Relaxed crystal structures

LaPt3O6 (Cmmm), relaxed in r2SCAN:
{"group": "Cmmm", "cell": {"a": 7.183, "b": 10.23, "c": 3.528}, "sites": [["La", "2b", 0.5, 0, 0], ["Pt", "2a", 0, 0, 0], ["Pt", "4f", 0.25, 0.25, 0.5], ["O", "8p", 0.2011, 0.1352, 0], ["O", "4j", 0, 0.3388, 0.5]]}

KPt3O6 (Cmmm), relaxed in r2SCAN:
{"group": "Cmmm", "cell": {"a": 7.305, "b": 10.687, "c": 3.115}, "sites": [["K", "2b", 0.5, 0, 0], ["Pt", "2a", 0, 0, 0], ["Pt", "4f", 0.25, 0.25, 0.5], ["O", "8p", 0.1979, 0.132, 0], ["O", "4j", 0, 0.3153, 0.5]]}

CuPt3O4 (Pm-3n), relaxed in r2SCAN:
{"group": "Pm-3n", "cell": {"a": 5.694}, "sites": [["Cu", "2a", 0, 0, 0], ["Pt", "6c", 0.25, 0, 0.5], ["O", "8e", 0.25, 0.25, 0.25]]}

Pt3AlO2 (P-3m1), relaxed in r2SCAN:
{"group": "P-3m1", "cell": {"a": 2.792, "c": 10.707}, "sites": [["Al", "1a", 0, 0, 0], ["O", "2d", "1/3", "2/3", 0.0903], ["Pt", "2d", "1/3", "2/3", 0.2873], ["Pt", "1b", 0, 0, 0.5]]}

Pt2RhO4 (P42/mmc), relaxed in r2SCAN:
{"group": "P4_2/mmc", "cell": {"a": 5.56, "c": 5.599}, "sites": [["Rh", "2e", 0, 0, 0.25], ["Pt", "4k", 0.252, 0.5, 0.5], ["O", "8n", 0.2485, 0.2485, 0.25]]}

Pt2IrO4 (P42/mmc), relaxed in r2SCAN:
{"group": "P4_2/mmc", "cell": {"a": 5.582, "c": 5.598}, "sites": [["Ir", "2e", 0, 0, 0.25], ["Pt", "4k", 0.2523, 0.5, 0.5], ["O", "8n", 0.2469, 0.2469, 0.25]]}

BaPt2O4 (I41/a), relaxed in r2SCAN:
{"group": "I4_1/a", "origin": 2, "cell": {"a": 6.31, "c": 10.384}, "sites": [["Ba", "4b", 0, 0.25, 0.625], ["Pt", "8c", 0, 0, 0], ["O", "16f", 0.1549, 0.9889, 0.1645]]}

CaPt2O4 (I41/a), relaxed in r2SCAN:
{"group": "I4_1/a", "origin": 2, "cell": {"a": 5.778, "c": 10.383}, "sites": [["Ca", "4b", 0, 0.25, 0.625], ["Pt", "8c", 0, 0, 0], ["O", "16f", 0.1614, 0.9567, 0.1667]]}

KPt2O4 (I41/a), relaxed in PBEsol:
{"group": "I4_1/a", "origin": 2, "cell": {"a": 6.299, "c": 10.314}, "sites": [["K", "4b", 0, 0.25, 0.625], ["Pt", "8c", 0, 0, 0], ["O", "16f", 0.1632, 0.9993, 0.1583]]}

CsPt2O4 (I41/a), relaxed in PBEsol:
{"group": "I4_1/a", "origin": 2, "cell": {"a": 6.898, "c": 9.948}, "sites": [["Cs", "4b", 0, 0.25, 0.625], ["Pt", "8c", 0, 0, 0], ["O", "16f", 0.1556, 0.0252, 0.1594]]}

KPt2O4 (I41/a), relaxed in r2SCAN:
{"group": "I4_1/a", "origin": 2, "cell": {"a": 6.392, "c": 10.245}, "sites": [["K", "4b", 0, 0.25, 0.625], ["Pt", "8c", 0, 0, 0], ["O", "16f", 0.1603, 0.0022, 0.1601]]}

KPtO2 (Cmcm), relaxed in r2SCAN:
{"group": "Cmcm", "cell": {"a": 4.392, "b": 11.633, "c": 6.045}, "sites": [["K", "4c", 0, 0.7027, 0.25], ["Pt", "4c", 0, 0.9971, 0.25], ["O", "8f", 0, 0.1085, 0.0054]]}

LaPt2O4 (I41/a), relaxed in PBEsol:
{"group": "I4_1/a", "origin": 2, "cell": {"a": 5.903, "c": 10.363}, "sites": [["La", "4b", 0, 0.25, 0.625], ["Pt", "8c", 0, 0, 0], ["O", "16f", 0.1527, 0.9551, 0.1719]]}

Pt2AcO4 (I41/a), relaxed in PBEsol:
{"group": "I4_1/a", "origin": 2, "cell": {"a": 6.031, "c": 10.447}, "sites": [["Ac", "4b", 0, 0.25, 0.625], ["Pt", "8c", 0, 0, 0], ["O", "16f", 0.1504, 0.9636, 0.1708]]}

LaPt2O4 (I41/a), relaxed in r2SCAN:
{"group": "I4_1/a", "origin": 2, "cell": {"a": 5.953, "c": 10.4}, "sites": [["La", "4b", 0, 0.25, 0.625], ["Pt", "8c", 0, 0, 0], ["O", "16f", 0.1531, 0.9558, 0.172]]}
